Relaxed crystal structures

Zr26PtP27 (Fm-3m), relaxed in r2SCAN:
{"group": "Fm-3m", "cell": {"a": 15.86}, "sites": [["Zr", "24e", 0.3365, 0, 0], ["Zr", "32f", 0.3328, 0.3328, 0.3328], ["Zr", "48h", 0, 0.1683, 0.1683], ["Pt", "4a", 0, 0, 0], ["P", "4b", 0.5, 0.5, 0.5], ["P", "24e", 0.1607, 0, 0], ["P", "32f", 0.1662, 0.1662, 0.1662], ["P", "48i", 0.5, 0.166, 0.166]]}

Zr26FeP27 (Fm-3m), relaxed in r2SCAN:
{"group": "Fm-3m", "cell": {"a": 15.852}, "sites": [["Zr", "24e", 0.3345, 0, 0], ["Zr", "32f", 0.3328, 0.3328, 0.3328], ["Zr", "48h", 0, 0.167, 0.167], ["Fe", "4a", 0, 0, 0], ["P", "4b", 0.5, 0.5, 0.5], ["P", "24e", 0.1624, 0, 0], ["P", "32f", 0.1664, 0.1664, 0.1664], ["P", "48i", 0.5, 0.1665, 0.1665]]}

Zr26FeP27 (Fm-3m), relaxed in PBEsol:
{"group": "Fm-3m", "cell": {"a": 15.666}, "sites": [["Zr", "24e", 0.3325, 0, 0], ["Zr", "32f", 0.3331, 0.3331, 0.3331], ["Zr", "48h", 0, 0.1674, 0.1674], ["Fe", "4a", 0, 0, 0], ["P", "4b", 0.5, 0.5, 0.5], ["P", "24e", 0.1587, 0, 0], ["P", "32f", 0.1664, 0.1664, 0.1664], ["P", "48i", 0.5, 0.1663, 0.1663]]}

Zr26PtP27 (Fm-3m), relaxed in PBEsol:
{"group": "Fm-3m", "cell": {"a": 15.688}, "sites": [["Zr", "24e", 0.3351, 0, 0], ["Zr", "32f", 0.3331, 0.3331, 0.3331], ["Zr", "48h", 0, 0.1691, 0.1691], ["Pt", "4a", 0, 0, 0], ["P", "4b", 0.5, 0.5, 0.5], ["P", "24e", 0.159, 0, 0], ["P", "32f", 0.1663, 0.1663, 0.1663], ["P", "48i", 0.5, 0.1657, 0.1657]]}

Zr26AuP27 (Fm-3m), relaxed in r2SCAN:
{"group": "Fm-3m", "cell": {"a": 15.891}, "sites": [["Zr", "24e", 0.338, 0, 0], ["Zr", "32f", 0.3323, 0.3323, 0.3323], ["Zr", "48h", 0, 0.1679, 0.1679], ["Au", "4a", 0, 0, 0], ["P", "4b", 0.5, 0.5, 0.5], ["P", "24e", 0.1671, 0, 0], ["P", "32f", 0.1661, 0.1661, 0.1661], ["P", "48i", 0.5, 0.1662, 0.1662]]}

YZr26P27 (Fm-3m), relaxed in r2SCAN:
{"group": "Fm-3m", "cell": {"a": 15.913}, "sites": [["Y", "4a", 0, 0, 0], ["Zr", "24e", 0.3359, 0, 0], ["Zr", "32f", 0.3323, 0.3323, 0.3323], ["Zr", "48h", 0, 0.1681, 0.1681], ["P", "4b", 0.5, 0.5, 0.5], ["P", "24e", 0.1708, 0, 0], ["P", "32f", 0.1663, 0.1663, 0.1663], ["P", "48i", 0.5, 0.1662, 0.1662]]}

HfZr26P27 (Fm-3m), relaxed in r2SCAN:
{"group": "Fm-3m", "cell": {"a": 15.869}, "sites": [["Hf", "4a", 0, 0, 0], ["Zr", "24e", 0.3322, 0, 0], ["Zr", "32f", 0.3331, 0.3331, 0.3331], ["Zr", "48h", 0, 0.1676, 0.1676], ["P", "4b", 0.5, 0.5, 0.5], ["P", "24e", 0.165, 0, 0], ["P", "32f", 0.1666, 0.1666, 0.1666], ["P", "48i", 0.5, 0.1664, 0.1664]]}

Zr26NbP27 (Fm-3m), relaxed in r2SCAN:
{"group": "Fm-3m", "cell": {"a": 15.852}, "sites": [["Zr", "24e", 0.3339, 0, 0], ["Zr", "32f", 0.3335, 0.3335, 0.3335], ["Zr", "48h", 0, 0.1654, 0.1654], ["Nb", "4a", 0, 0, 0], ["P", "4b", 0.5, 0.5, 0.5], ["P", "24e", 0.1645, 0, 0], ["P", "32f", 0.1666, 0.1666, 0.1666], ["P", "48i", 0.5, 0.1671, 0.1671]]}

Zr26IrP27 (Fm-3m), relaxed in r2SCAN:
{"group": "Fm-3m", "cell": {"a": 15.843}, "sites": [["Zr", "24e", 0.3346, 0, 0], ["Zr", "32f", 0.3329, 0.3329, 0.3329], ["Zr", "48h", 0, 0.1689, 0.1689], ["Ir", "4a", 0, 0, 0], ["P", "4b", 0.5, 0.5, 0.5], ["P", "24e", 0.1566, 0, 0], ["P", "32f", 0.1662, 0.1662, 0.1662], ["P", "48i", 0.5, 0.1658, 0.1658]]}
